Relaxed structures from a DFT study of an adlayer of atomic Mo on Si-terminated Mo3Si(110)

They can include metastable forms and reference structures, such as a clean host or a free molecule. Learned potentials proposed many of the starting structures, and made any amorphous part.

A slab (68 Mo and 24 Si atoms), relaxed in rev-vdW-DF2 with the first 32 atoms held:
92
Lattice="11.9807 0 0 -3.9936 11.2955 0 0 0 22.5" pbc="T T F"
Si 5.99 0 6
Si 9.984 1.412 6
Si 1.997 2.824 6
Si 5.99 4.236 6
Si -1.997 5.648 6
Si 1.997 7.06 6
Si 5.99 8.472 6
Si -1.997 9.884 6
Mo 0.499 0.706 6.865
Mo 3.494 0.706 6.865
Mo -0.499 3.53 6.865
Mo 8.486 3.53 6.865
Mo 4.493 6.354 6.865
Mo 7.488 6.354 6.865
Mo 0.499 9.178 6.865
Mo 3.494 9.178 6.865
Mo 7.987 0.706 7.729
Mo 5.99 2.118 7.729
Mo 3.994 3.53 7.729
Mo 1.997 4.942 7.729
Mo 0 6.354 7.729
Mo -1.997 7.766 7.729
Mo 7.987 9.178 7.729
Mo 5.99 10.589 7.729
Mo 1.498 2.118 8.594
Mo 10.483 2.118 8.594
Mo 6.489 4.942 8.594
Mo 9.485 4.942 8.594
Mo 2.496 7.766 8.594
Mo 5.491 7.766 8.594
Mo -1.498 10.589 8.594
Mo 1.498 10.589 8.594
Si 0.014 0.011 9.434
Si 3.992 1.404 9.431
Si 7.999 2.841 9.431
Si -0.012 4.219 9.431
Si 3.995 5.656 9.431
Si 7.973 7.048 9.434
Si 0.004 8.48 9.434
Si 3.989 9.875 9.434
Mo 6.51 0.734 10.308
Mo 9.472 0.687 10.345
Mo 5.486 3.503 10.341
Mo 2.501 3.556 10.341
Mo 1.478 6.326 10.308
Mo -1.485 6.373 10.345
Mo -2.528 9.147 10.314
Mo 6.522 9.208 10.314
Mo 1.998 0.729 11.155
Mo -0.012 2.114 11.159
Mo 9.984 3.53 11.163
Mo 7.999 4.946 11.159
Mo 5.989 6.331 11.155
Mo 4.009 7.771 11.17
Mo 1.997 9.178 11.175
Mo -0.015 10.585 11.17
Mo 4.458 2.084 12.033
Mo 3.529 4.976 12.033
Mo -0.466 7.795 12.044
Mo 4.46 10.56 12.044
Mo 7.531 2.171 12.057
Mo 0.456 4.888 12.057
Mo 8.452 7.691 12.076
Mo 7.522 10.665 12.076
Si 2.02 7.071 12.836
Si 6.007 8.46 12.829
Si -2.013 9.895 12.829
Si 1.974 11.284 12.836
Si 10.01 1.454 12.973
Si 1.971 2.796 12.967
Si 6.016 4.264 12.967
Si 9.958 5.605 12.973
Mo -0.534 3.443 13.746
Mo 8.521 3.617 13.746
Mo 3.413 0.626 13.83
Mo 0.576 0.806 13.834
Mo 7.411 6.254 13.835
Mo 4.574 6.433 13.83
Mo 3.457 9.148 13.906
Mo 0.536 9.208 13.906
Mo 3.993 3.53 14.449
Mo -1.961 7.782 14.438
Mo 5.955 10.573 14.438
Mo 7.968 0.66 14.456
Mo 5.916 2.051 14.458
Mo 2.071 5.008 14.458
Mo 0.019 6.399 14.456
Mo 7.987 9.178 14.499
Mo 2.453 7.515 15.34
Mo 5.588 8.009 15.306
Mo -1.594 10.346 15.306
Mo 1.541 10.841 15.34

A slab (68 Mo and 24 Si atoms), relaxed in rev-vdW-DF2 with the first 32 atoms held:
92
Lattice="11.9807 0 0 -3.9936 11.2955 0 0 0 22.5" pbc="T T F"
Si 5.99 0 6
Si 9.984 1.412 6
Si 1.997 2.824 6
Si 5.99 4.236 6
Si -1.997 5.648 6
Si 1.997 7.06 6
Si 5.99 8.472 6
Si -1.997 9.884 6
Mo 0.499 0.706 6.865
Mo 3.494 0.706 6.865
Mo -0.499 3.53 6.865
Mo 8.486 3.53 6.865
Mo 4.493 6.354 6.865
Mo 7.488 6.354 6.865
Mo 0.499 9.178 6.865
Mo 3.494 9.178 6.865
Mo 7.987 0.706 7.729
Mo 5.99 2.118 7.729
Mo 3.994 3.53 7.729
Mo 1.997 4.942 7.729
Mo 0 6.354 7.729
Mo -1.997 7.766 7.729
Mo 7.987 9.178 7.729
Mo 5.99 10.589 7.729
Mo 1.498 2.118 8.594
Mo 10.483 2.118 8.594
Mo 6.489 4.942 8.594
Mo 9.485 4.942 8.594
Mo 2.496 7.766 8.594
Mo 5.491 7.766 8.594
Mo -1.498 10.589 8.594
Mo 1.498 10.589 8.594
Si 0.007 0.018 9.435
Si 3.989 1.399 9.427
Si 8.002 2.836 9.435
Si -0.006 4.227 9.437
Si 4 5.654 9.433
Si 7.977 7.051 9.427
Si 0.004 8.48 9.433
Si 3.991 9.88 9.442
Mo 6.513 0.741 10.308
Mo 5.477 3.489 10.314
Mo 2.508 3.552 10.344
Mo 1.489 6.342 10.331
Mo -1.481 6.373 10.344
Mo -2.53 9.151 10.315
Mo 6.515 9.212 10.308
Mo 9.471 0.687 10.358
Mo 1.997 0.72 11.151
Mo -0.003 2.12 11.163
Mo 9.987 3.528 11.163
Mo 8 4.947 11.151
Mo 5.997 6.349 11.168
Mo 3.997 7.767 11.157
Mo 1.997 9.181 11.157
Mo -0.006 10.594 11.168
Mo 4.45 2.083 12.046
Mo 0.471 4.902 12.042
Mo 3.499 5.001 12.032
Mo 8.467 7.714 12.046
Mo -0.445 7.79 12.032
Mo 7.545 2.17 12.072
Mo 4.449 10.527 12.078
Mo 7.518 10.661 12.072
Si 5.992 4.233 12.826
Si 5.98 8.465 12.831
Si -2 9.884 12.826
Si 1.994 11.284 12.831
Si 10.018 1.46 13.012
Si 1.965 2.791 12.971
Si 9.964 5.607 12.971
Si 2.059 7.148 12.984
Mo -0.539 3.474 13.743
Mo 3.4 0.607 13.818
Mo 0.553 0.787 13.818
Mo 8.546 3.607 13.818
Mo 7.426 6.232 13.818
Mo 4.541 6.46 13.838
Mo 0.584 9.259 13.838
Mo 3.465 9.137 13.983
Mo 4.012 3.609 14.447
Mo 2.003 4.97 14.428
Mo 0.024 6.369 14.428
Mo -1.929 7.81 14.447
Mo 7.978 0.655 14.459
Mo 5.959 2.083 14.457
Mo 7.965 9.137 14.457
Mo 5.946 10.564 14.459
Mo 6.257 4.795 15.301
Mo 5.752 7.87 15.322
Mo -1.558 10.322 15.301
Mo 1.509 10.87 15.322

A slab (68 Mo and 24 Si atoms), relaxed in rev-vdW-DF2 with the first 32 atoms held:
92
Lattice="11.9807 0 0 -3.9936 11.2955 0 0 0 22.5" pbc="T T F"
Si 5.99 0 6
Si 9.984 1.412 6
Si 1.997 2.824 6
Si 5.99 4.236 6
Si -1.997 5.648 6
Si 1.997 7.06 6
Si 5.99 8.472 6
Si -1.997 9.884 6
Mo 0.499 0.706 6.865
Mo 3.494 0.706 6.865
Mo -0.499 3.53 6.865
Mo 8.486 3.53 6.865
Mo 4.493 6.354 6.865
Mo 7.488 6.354 6.865
Mo 0.499 9.178 6.865
Mo 3.494 9.178 6.865
Mo 7.987 0.706 7.729
Mo 5.99 2.118 7.729
Mo 3.994 3.53 7.729
Mo 1.997 4.942 7.729
Mo 0 6.354 7.729
Mo -1.997 7.766 7.729
Mo 7.987 9.178 7.729
Mo 5.99 10.589 7.729
Mo 1.498 2.118 8.594
Mo 10.483 2.118 8.594
Mo 6.489 4.942 8.594
Mo 9.485 4.942 8.594
Mo 2.496 7.766 8.594
Mo 5.491 7.766 8.594
Mo -1.498 10.589 8.594
Mo 1.498 10.589 8.594
Si 0.006 0.007 9.437
Si 3.983 1.402 9.429
Si 7.997 2.834 9.429
Si -0.006 4.228 9.437
Si 4 5.655 9.437
Si 7.977 7.049 9.429
Si 0.01 8.481 9.429
Si 3.988 9.876 9.436
Mo 6.514 0.741 10.315
Mo 9.474 0.684 10.341
Mo 5.467 3.494 10.316
Mo 2.507 3.551 10.341
Mo 1.487 6.332 10.341
Mo -1.473 6.388 10.316
Mo -2.52 9.142 10.316
Mo 6.5 9.198 10.341
Mo 1.999 0.712 11.156
Mo 0 2.117 11.151
Mo 9.982 3.522 11.156
Mo 7.988 4.941 11.166
Mo 5.993 6.36 11.156
Mo 3.994 7.765 11.151
Mo 1.995 9.17 11.156
Mo 0 10.589 11.166
Mo 4.445 2.083 12.051
Mo 7.536 2.151 12.05
Mo 0.472 4.876 12.061
Mo 3.522 5.006 12.061
Mo 8.439 7.731 12.051
Mo -0.451 7.799 12.051
Mo 4.466 10.524 12.061
Mo 7.516 10.654 12.061
Si 5.992 4.25 12.827
Si 9.983 5.631 12.826
Si -1.995 9.898 12.826
Si 1.995 11.279 12.827
Si 10.016 1.451 12.973
Si 1.966 2.783 12.973
Si 2.028 7.098 12.973
Si 5.96 8.431 12.973
Mo 3.41 0.611 13.834
Mo 0.526 0.811 13.829
Mo -0.525 3.423 13.828
Mo 8.571 3.622 13.833
Mo 7.404 6.259 13.834
Mo 4.518 6.459 13.828
Mo 3.47 9.07 13.827
Mo 0.585 9.27 13.834
Mo 5.991 2.116 14.433
Mo -1.997 7.764 14.433
Mo 7.97 0.624 14.453
Mo 4.013 3.61 14.453
Mo 1.997 4.94 14.46
Mo -0.019 6.271 14.453
Mo 8.006 9.257 14.453
Mo 5.991 10.588 14.459
Mo 6.428 4.657 15.304
Mo 9.551 5.222 15.304
Mo -1.562 10.304 15.305
Mo 1.56 10.871 15.305

A slab (68 Mo and 24 Si atoms), relaxed in rev-vdW-DF2 with the first 32 atoms held:
92
Lattice="11.9807 0 0 -3.9936 11.2955 0 0 0 22.5" pbc="T T F"
Si 5.99 0 6
Si 9.984 1.412 6
Si 1.997 2.824 6
Si 5.99 4.236 6
Si -1.997 5.648 6
Si 1.997 7.06 6
Si 5.99 8.472 6
Si -1.997 9.884 6
Mo 0.499 0.706 6.865
Mo 3.494 0.706 6.865
Mo -0.499 3.53 6.865
Mo 8.486 3.53 6.865
Mo 4.493 6.354 6.865
Mo 7.488 6.354 6.865
Mo 0.499 9.178 6.865
Mo 3.494 9.178 6.865
Mo 7.987 0.706 7.729
Mo 5.99 2.118 7.729
Mo 3.994 3.53 7.729
Mo 1.997 4.942 7.729
Mo 0 6.354 7.729
Mo -1.997 7.766 7.729
Mo 7.987 9.178 7.729
Mo 5.99 10.589 7.729
Mo 1.498 2.118 8.594
Mo 10.483 2.118 8.594
Mo 6.489 4.942 8.594
Mo 9.485 4.942 8.594
Mo 2.496 7.766 8.594
Mo 5.491 7.766 8.594
Mo -1.498 10.589 8.594
Mo 1.498 10.589 8.594
Si 0.008 0.006 9.439
Si 3.99 1.406 9.432
Si 7.992 2.831 9.428
Si -0.011 4.218 9.435
Si 3.997 5.657 9.439
Si 7.974 7.044 9.434
Si 0.011 8.488 9.429
Si 3.989 9.878 9.432
Mo 6.513 0.739 10.317
Mo 9.469 0.685 10.341
Mo 5.477 3.508 10.341
Mo 2.503 3.554 10.341
Mo 1.472 6.317 10.31
Mo -1.472 6.39 10.307
Mo -2.522 9.141 10.31
Mo 6.51 9.192 10.341
Mo 1.998 0.722 11.151
Mo -0.009 2.115 11.158
Mo 9.975 3.521 11.154
Mo 7.982 4.931 11.154
Mo 5.99 6.344 11.158
Mo 4.008 7.772 11.152
Mo 1.997 9.17 11.169
Mo -0.007 10.587 11.169
Mo 4.446 2.091 12.034
Mo -0.474 7.802 12.049
Mo 4.483 10.537 12.034
Mo 7.515 2.158 12.057
Mo 0.47 4.868 12.071
Mo 3.542 4.989 12.062
Mo 8.426 7.713 12.071
Mo 7.517 10.65 12.062
Si 9.973 5.632 12.82
Si 2.019 7.055 12.822
Si -2.009 9.904 12.822
Si 1.985 11.279 12.833
Si 10.011 1.452 12.96
Si 1.958 2.785 12.98
Si 6.019 4.275 12.961
Si 5.966 8.422 12.98
Mo 3.42 0.631 13.837
Mo 0.545 0.8 13.833
Mo -0.544 3.437 13.832
Mo 8.558 3.634 13.817
Mo 7.418 6.28 13.832
Mo 4.566 6.429 13.833
Mo 3.449 9.082 13.836
Mo 0.54 9.234 13.871
Mo 4.008 3.536 14.443
Mo -0.009 6.336 14.437
Mo -2.011 7.756 14.437
Mo 5.992 10.606 14.442
Mo 7.95 0.619 14.457
Mo 5.918 2.054 14.456
Mo 2.059 4.981 14.467
Mo 8.001 9.25 14.467
Mo 9.623 5.118 15.279
Mo 2.277 7.595 15.299
Mo -1.583 10.324 15.3
Mo 1.635 10.776 15.342

A slab (72 Mo and 24 Si atoms), relaxed in rev-vdW-DF2 with the first 32 atoms held:
96
Lattice="11.9807 0 0 -3.9936 11.2955 0 0 0 22.5" pbc="T T F"
Si 5.99 0 6
Si 9.984 1.412 6
Si 1.997 2.824 6
Si 5.99 4.236 6
Si -1.997 5.648 6
Si 1.997 7.06 6
Si 5.99 8.472 6
Si -1.997 9.884 6
Mo 0.499 0.706 6.865
Mo 3.494 0.706 6.865
Mo -0.499 3.53 6.865
Mo 8.486 3.53 6.865
Mo 4.493 6.354 6.865
Mo 7.488 6.354 6.865
Mo 0.499 9.178 6.865
Mo 3.494 9.178 6.865
Mo 7.987 0.706 7.729
Mo 5.99 2.118 7.729
Mo 3.994 3.53 7.729
Mo 1.997 4.942 7.729
Mo 0 6.354 7.729
Mo -1.997 7.766 7.729
Mo 7.987 9.178 7.729
Mo 5.99 10.589 7.729
Mo 1.498 2.118 8.594
Mo 10.483 2.118 8.594
Mo 6.489 4.942 8.594
Mo 9.485 4.942 8.594
Mo 2.496 7.766 8.594
Mo 5.491 7.766 8.594
Mo -1.498 10.589 8.594
Mo 1.498 10.589 8.594
Si 0.01 0.013 9.432
Si 3.984 1.399 9.432
Si 7.996 2.837 9.432
Si -0.009 4.223 9.432
Si 4.003 5.661 9.432
Si 7.977 7.047 9.432
Si 0.009 8.485 9.432
Si 3.984 9.87 9.432
Mo 6.511 0.737 10.321
Mo 9.463 0.675 10.321
Mo 5.469 3.499 10.322
Mo 2.518 3.561 10.322
Mo 1.476 6.323 10.321
Mo -1.476 6.384 10.321
Mo -2.518 9.147 10.322
Mo 6.511 9.209 10.322
Mo 1.997 0.706 11.187
Mo 0 2.118 11.186
Mo 9.984 3.53 11.187
Mo 7.987 4.942 11.186
Mo 5.99 6.354 11.187
Mo 3.994 7.766 11.186
Mo 1.997 9.178 11.186
Mo 0 10.589 11.186
Mo 4.461 2.073 12.056
Mo 7.519 2.162 12.055
Mo 0.468 4.898 12.055
Mo 3.526 4.987 12.056
Mo 8.455 7.721 12.056
Mo -0.468 7.81 12.055
Mo 4.461 10.546 12.055
Mo 7.519 10.634 12.056
Si 9.992 1.424 12.856
Si 1.988 2.813 12.856
Si 5.999 4.247 12.856
Si 9.975 5.636 12.856
Si 2.005 7.072 12.856
Si 5.982 8.461 12.856
Si -1.988 9.895 12.856
Si 1.988 11.284 12.856
Mo 3.459 0.658 13.915
Mo 0.533 0.754 13.915
Mo -0.532 3.483 13.914
Mo 8.519 3.577 13.914
Mo 7.454 6.306 13.915
Mo 4.527 6.402 13.915
Mo 3.461 9.13 13.915
Mo 0.532 9.226 13.915
Mo 7.987 0.706 14.471
Mo 5.989 2.117 14.473
Mo 3.994 3.53 14.472
Mo 1.997 4.942 14.473
Mo 0 6.355 14.471
Mo -1.998 7.765 14.473
Mo 7.987 9.178 14.472
Mo 5.99 10.59 14.473
Mo 10.35 1.934 15.36
Mo 1.629 2.304 15.36
Mo 6.358 4.756 15.36
Mo 9.618 5.126 15.36
Mo 2.362 7.58 15.36
Mo 5.624 7.952 15.36
Mo -1.631 10.404 15.36
Mo 1.631 10.775 15.36

A slab (72 Mo and 24 Si atoms), relaxed in rev-vdW-DF2 with the first 32 atoms held:
96
Lattice="11.9807 0 0 -3.9936 11.2955 0 0 0 22.5" pbc="T T F"
Si 5.99 0 6
Si 9.984 1.412 6
Si 1.997 2.824 6
Si 5.99 4.236 6
Si -1.997 5.648 6
Si 1.997 7.06 6
Si 5.99 8.472 6
Si -1.997 9.884 6
Mo 0.499 0.706 6.865
Mo 3.494 0.706 6.865
Mo -0.499 3.53 6.865
Mo 8.486 3.53 6.865
Mo 4.493 6.354 6.865
Mo 7.488 6.354 6.865
Mo 0.499 9.178 6.865
Mo 3.494 9.178 6.865
Mo 7.987 0.706 7.729
Mo 5.99 2.118 7.729
Mo 3.994 3.53 7.729
Mo 1.997 4.942 7.729
Mo 0 6.354 7.729
Mo -1.997 7.766 7.729
Mo 7.987 9.178 7.729
Mo 5.99 10.589 7.729
Mo 1.498 2.118 8.594
Mo 10.483 2.118 8.594
Mo 6.489 4.942 8.594
Mo 9.485 4.942 8.594
Mo 2.496 7.766 8.594
Mo 5.491 7.766 8.594
Mo -1.498 10.589 8.594
Mo 1.498 10.589 8.594
Si 0.009 0.013 9.432
Si 3.984 1.399 9.432
Si 7.996 2.837 9.432
Si -0.009 4.223 9.432
Si 4.003 5.661 9.432
Si 7.978 7.046 9.432
Si 0.009 8.485 9.432
Si 3.984 9.87 9.432
Mo 6.512 0.736 10.322
Mo 9.463 0.675 10.322
Mo 5.47 3.499 10.322
Mo 2.518 3.561 10.322
Mo 1.476 6.323 10.322
Mo -1.475 6.384 10.322
Mo -2.518 9.147 10.322
Mo 6.512 9.208 10.322
Mo 1.997 0.706 11.187
Mo 0 2.118 11.187
Mo 9.984 3.53 11.187
Mo 7.987 4.942 11.187
Mo 5.99 6.353 11.187
Mo 3.994 7.765 11.187
Mo 1.997 9.178 11.187
Mo 0 10.59 11.187
Mo 4.462 2.073 12.055
Mo 7.52 2.162 12.055
Mo 0.469 4.897 12.055
Mo 3.526 4.986 12.055
Mo 8.456 7.72 12.055
Mo -0.467 7.81 12.055
Mo 4.462 10.545 12.055
Mo 7.52 10.634 12.055
Si 9.992 1.423 12.857
Si 1.99 2.812 12.857
Si 5.999 4.246 12.857
Si 9.977 5.636 12.857
Si 2.005 7.07 12.857
Si 5.984 8.46 12.857
Si -1.988 9.894 12.857
Si 1.99 11.284 12.857
Mo 3.46 0.658 13.915
Mo 0.532 0.753 13.915
Mo -0.533 3.483 13.915
Mo 8.519 3.577 13.915
Mo 7.454 6.306 13.915
Mo 4.526 6.401 13.915
Mo 3.461 9.13 13.915
Mo 0.533 9.225 13.915
Mo 7.989 0.707 14.474
Mo 5.99 2.115 14.474
Mo 3.996 3.532 14.473
Mo 1.996 4.939 14.474
Mo 0.002 6.355 14.474
Mo -1.997 7.762 14.474
Mo 7.99 9.179 14.473
Mo 5.99 10.587 14.474
Mo 10.353 1.934 15.362
Mo 1.628 2.302 15.362
Mo 6.359 4.756 15.362
Mo 9.615 5.125 15.362
Mo 2.366 7.581 15.362
Mo 5.622 7.949 15.362
Mo -1.628 10.404 15.362
Mo 1.629 10.773 15.362

A slab (72 Mo and 24 Si atoms), relaxed in rev-vdW-DF2 with the first 32 atoms held:
96
Lattice="11.9807 0 0 -3.9936 11.2955 0 0 0 22.5" pbc="T T F"
Si 5.99 0 6
Si 9.984 1.412 6
Si 1.997 2.824 6
Si 5.99 4.236 6
Si -1.997 5.648 6
Si 1.997 7.06 6
Si 5.99 8.472 6
Si -1.997 9.884 6
Mo 0.499 0.706 6.865
Mo 3.494 0.706 6.865
Mo -0.499 3.53 6.865
Mo 8.486 3.53 6.865
Mo 4.493 6.354 6.865
Mo 7.488 6.354 6.865
Mo 0.499 9.178 6.865
Mo 3.494 9.178 6.865
Mo 7.987 0.706 7.729
Mo 5.99 2.118 7.729
Mo 3.994 3.53 7.729
Mo 1.997 4.942 7.729
Mo 0 6.354 7.729
Mo -1.997 7.766 7.729
Mo 7.987 9.178 7.729
Mo 5.99 10.589 7.729
Mo 1.498 2.118 8.594
Mo 10.483 2.118 8.594
Mo 6.489 4.942 8.594
Mo 9.485 4.942 8.594
Mo 2.496 7.766 8.594
Mo 5.491 7.766 8.594
Mo -1.498 10.589 8.594
Mo 1.498 10.589 8.594
Si 4.002 1.422 9.417
Si 7.981 2.813 9.417
Si 0.008 4.245 9.417
Si 3.988 5.637 9.417
Si 7.995 7.069 9.417
Si -0.006 8.461 9.417
Si 4.001 9.893 9.417
Si 7.981 11.285 9.417
Mo 6.517 0.741 10.358
Mo 9.461 0.669 10.358
Mo 5.468 3.492 10.358
Mo 2.523 3.565 10.358
Mo 1.474 6.316 10.357
Mo -1.47 6.388 10.357
Mo -2.52 9.14 10.357
Mo 6.517 9.212 10.358
Mo 1.999 0.705 11.12
Mo 0.002 2.116 11.124
Mo 9.986 3.529 11.122
Mo 7.988 4.94 11.121
Mo 5.993 6.353 11.123
Mo 3.995 7.764 11.121
Mo 1.999 9.177 11.123
Mo 0.001 10.589 11.122
Mo 4.357 1.913 12.068
Mo 7.635 2.314 12.069
Mo 0.364 4.738 12.068
Mo 3.643 5.138 12.068
Mo 8.351 7.561 12.068
Mo -0.352 7.962 12.068
Mo 4.358 10.386 12.068
Mo 7.636 10.786 12.069
Si 6.188 0.267 12.948
Si 9.798 1.135 12.948
Si 2.196 3.094 12.949
Si 5.803 3.958 12.949
Si -1.798 5.917 12.947
Si 1.811 6.785 12.947
Si 6.19 8.74 12.948
Si -2.184 9.604 12.949
Mo 2.009 0.701 13.989
Mo 0.01 2.109 13.998
Mo 9.996 3.525 13.994
Mo 7.996 4.932 13.992
Mo 6.003 6.347 13.997
Mo 4.004 7.757 13.994
Mo 2.009 9.173 13.999
Mo 0.006 10.578 13.996
Mo 4.521 2.13 14.594
Mo 7.485 2.087 14.593
Mo 3.492 4.907 14.594
Mo 0.531 4.956 14.593
Mo -0.505 7.73 14.594
Mo 8.517 7.78 14.595
Mo 4.525 10.606 14.593
Mo 7.486 10.558 14.594
Mo 6.14 0.177 15.509
Mo 9.865 1.211 15.511
Mo 2.143 3.006 15.511
Mo 5.869 4.034 15.512
Mo -1.849 5.823 15.509
Mo 1.879 6.865 15.508
Mo 6.138 8.65 15.51
Mo -2.114 9.681 15.512

A slab (72 Mo and 24 Si atoms), relaxed in rev-vdW-DF2 with the first 32 atoms held:
96
Lattice="11.9807 0 0 -3.9936 11.2955 0 0 0 22.5" pbc="T T F"
Si 5.99 0 6
Si 9.984 1.412 6
Si 1.997 2.824 6
Si 5.99 4.236 6
Si -1.997 5.648 6
Si 1.997 7.06 6
Si 5.99 8.472 6
Si -1.997 9.884 6
Mo 0.499 0.706 6.865
Mo 3.494 0.706 6.865
Mo -0.499 3.53 6.865
Mo 8.486 3.53 6.865
Mo 4.493 6.354 6.865
Mo 7.488 6.354 6.865
Mo 0.499 9.178 6.865
Mo 3.494 9.178 6.865
Mo 7.987 0.706 7.729
Mo 5.99 2.118 7.729
Mo 3.994 3.53 7.729
Mo 1.997 4.942 7.729
Mo 0 6.354 7.729
Mo -1.997 7.766 7.729
Mo 7.987 9.178 7.729
Mo 5.99 10.589 7.729
Mo 1.498 2.118 8.594
Mo 10.483 2.118 8.594
Mo 6.489 4.942 8.594
Mo 9.485 4.942 8.594
Mo 2.496 7.766 8.594
Mo 5.491 7.766 8.594
Mo -1.498 10.589 8.594
Mo 1.498 10.589 8.594
Si 0.009 0.014 9.432
Si 3.984 1.399 9.432
Si 7.996 2.837 9.432
Si -0.01 4.223 9.432
Si 4.003 5.661 9.432
Si 7.978 7.047 9.432
Si 0.009 8.485 9.432
Si 3.984 9.87 9.432
Mo 6.511 0.737 10.321
Mo 9.462 0.675 10.322
Mo 5.469 3.499 10.322
Mo 2.517 3.561 10.321
Mo 1.475 6.324 10.321
Mo -1.476 6.385 10.322
Mo -2.518 9.148 10.321
Mo 6.511 9.209 10.322
Mo 1.996 0.707 11.187
Mo -0.001 2.119 11.187
Mo 9.983 3.53 11.187
Mo 7.987 4.942 11.187
Mo 5.99 6.354 11.186
Mo 3.993 7.766 11.186
Mo 1.996 9.178 11.186
Mo -0.001 10.591 11.186
Mo 4.46 2.074 12.056
Mo 7.518 2.162 12.055
Mo 0.468 4.899 12.054
Mo 3.526 4.987 12.055
Mo 8.456 7.721 12.055
Mo -0.467 7.811 12.055
Mo 4.461 10.544 12.056
Mo 7.518 10.635 12.055
Si 9.991 1.423 12.857
Si 1.988 2.813 12.857
Si 5.998 4.246 12.857
Si 9.977 5.637 12.857
Si 2.005 7.071 12.856
Si 5.983 8.46 12.857
Si -1.989 9.896 12.856
Si 1.989 11.284 12.856
Mo 3.457 0.66 13.915
Mo 0.528 0.756 13.914
Mo -0.534 3.486 13.914
Mo 8.517 3.578 13.914
Mo 7.454 6.307 13.915
Mo 4.526 6.402 13.916
Mo 3.459 9.13 13.916
Mo 0.532 9.228 13.916
Mo 7.989 0.707 14.473
Mo 5.987 2.114 14.472
Mo 3.994 3.532 14.473
Mo 1.996 4.941 14.473
Mo 0.002 6.359 14.473
Mo -1.997 7.764 14.473
Mo 7.99 9.182 14.473
Mo 5.987 10.586 14.473
Mo 10.351 1.938 15.361
Mo 1.626 2.304 15.361
Mo 6.36 4.758 15.361
Mo 9.612 5.125 15.362
Mo 2.363 7.579 15.362
Mo 5.623 7.951 15.361
Mo -1.632 10.405 15.362
Mo 1.628 10.779 15.361

A slab (73 Mo and 24 Si atoms), relaxed in rev-vdW-DF2 with the first 32 atoms held:
97
Lattice="11.9807 0 0 -3.9936 11.2955 0 0 0 22.5" pbc="T T F"
Si 5.99 0 6
Si 9.984 1.412 6
Si 1.997 2.824 6
Si 5.99 4.236 6
Si -1.997 5.648 6
Si 1.997 7.06 6
Si 5.99 8.472 6
Si -1.997 9.884 6
Mo 0.499 0.706 6.865
Mo 3.494 0.706 6.865
Mo -0.499 3.53 6.865
Mo 8.486 3.53 6.865
Mo 4.493 6.354 6.865
Mo 7.488 6.354 6.865
Mo 0.499 9.178 6.865
Mo 3.494 9.178 6.865
Mo 7.987 0.706 7.729
Mo 5.99 2.118 7.729
Mo 3.994 3.53 7.729
Mo 1.997 4.942 7.729
Mo 0 6.354 7.729
Mo -1.997 7.766 7.729
Mo 7.987 9.178 7.729
Mo 5.99 10.589 7.729
Mo 1.498 2.118 8.594
Mo 10.483 2.118 8.594
Mo 6.489 4.942 8.594
Mo 9.485 4.942 8.594
Mo 2.496 7.766 8.594
Mo 5.491 7.766 8.594
Mo -1.498 10.589 8.594
Mo 1.498 10.589 8.594
Si 0.006 0.015 9.441
Si 3.992 1.414 9.431
Si 8.001 2.835 9.426
Si -0.002 4.232 9.439
Si 3.995 5.652 9.439
Si 7.973 7.048 9.426
Si 0.001 8.47 9.431
Si 3.987 9.869 9.441
Mo 6.507 0.727 10.304
Mo 9.472 0.686 10.328
Mo 5.487 3.504 10.336
Mo 2.532 3.57 10.34
Mo 1.461 6.314 10.34
Mo -1.494 6.38 10.336
Mo -2.514 9.157 10.304
Mo 6.501 9.198 10.328
Mo 2.022 0.717 11.159
Mo 0.02 2.129 11.181
Mo 9.992 3.532 11.194
Mo 7.987 4.942 11.16
Mo 5.982 6.352 11.194
Mo 3.973 7.755 11.181
Mo 1.971 9.167 11.159
Mo 0 10.59 11.185
Mo 7.527 2.125 12.029
Mo 8.446 7.759 12.029
Mo 4.456 10.565 12.038
Mo 7.524 10.615 12.037
Mo 4.493 2.075 12.074
Mo 0.438 4.878 12.095
Mo 3.555 5.006 12.095
Mo -0.501 7.81 12.074
Si 5.983 -0.001 12.855
Si 10.029 1.419 12.862
Si 2.032 2.876 12.863
Si 5.987 4.257 12.879
Si 9.986 5.627 12.879
Si 1.961 7.008 12.863
Si 5.944 8.465 12.862
Si -1.991 9.885 12.855
Mo 0.701 0.793 13.753
Mo 8.501 3.601 13.779
Mo 7.471 6.284 13.779
Mo 3.291 9.091 13.754
Mo 3.546 0.68 13.964
Mo 0.447 9.204 13.964
Mo -0.578 3.409 14.119
Mo 4.571 6.475 14.118
Mo 8.14 0.619 14.432
Mo 7.833 9.267 14.431
Mo 6.083 2.099 14.524
Mo 4.082 3.549 14.493
Mo 1.996 4.942 14.494
Mo -0.09 6.335 14.493
Mo -2.091 7.784 14.524
Mo 10.676 0.505 15.179
Mo 5.298 9.381 15.177
Mo 1.542 2.388 15.345
Mo 2.45 7.496 15.344
Mo -1.67 10.422 15.329
Mo 1.668 10.759 15.33
Mo 6.494 4.67 15.448
Mo 9.477 5.215 15.448
Mo 9.669 2.707 15.849
Mo 6.303 7.178 15.848
